Relaxed crystal structures

Sc4NiPt2 (R-3m), relaxed in r2SCAN:
{"group": "R-3m", "cell": {"a": 4.554, "c": 22.152}, "sites": [["Sc", "6c", 0, 0, 0.1256], ["Sc", "6c", 0, 0, 0.3761], ["Ni", "3a", 0, 0, 0], ["Pt", "6c", 0, 0, 0.2516]]}

Sc4NiPt2 (I4/mmm), relaxed in r2SCAN:
{"group": "I4/mmm", "cell": {"a": 3.278, "c": 23.574}, "sites": [["Ni", "2a", 0, 0, 0], ["Pt", "4e", 0, 0, 0.1331], ["Sc", "4e", 0, 0, 0.4356], ["Sc", "4e", 0, 0, 0.299]]}

Sc4NiPt2 (I4/mmm), relaxed in PBEsol:
{"group": "I4/mmm", "cell": {"a": 3.255, "c": 23.348}, "sites": [["Ni", "2a", 0, 0, 0], ["Pt", "4e", 0, 0, 0.1332], ["Sc", "4e", 0, 0, 0.4354], ["Sc", "4e", 0, 0, 0.2987]]}

Pt3Cu4Ag (Pmmm), relaxed in r2SCAN:
{"group": "Pmmm", "cell": {"a": 3.858, "b": 3.825, "c": 7.426}, "sites": [["Pt", "1a", 0, 0, 0], ["Pt", "2r", 0, 0.5, 0.272], ["Cu", "2s", 0.5, 0, 0.2652], ["Cu", "1c", 0, 0, 0.5], ["Cu", "1h", 0.5, 0.5, 0.5], ["Ag", "1f", 0.5, 0.5, 0]]}
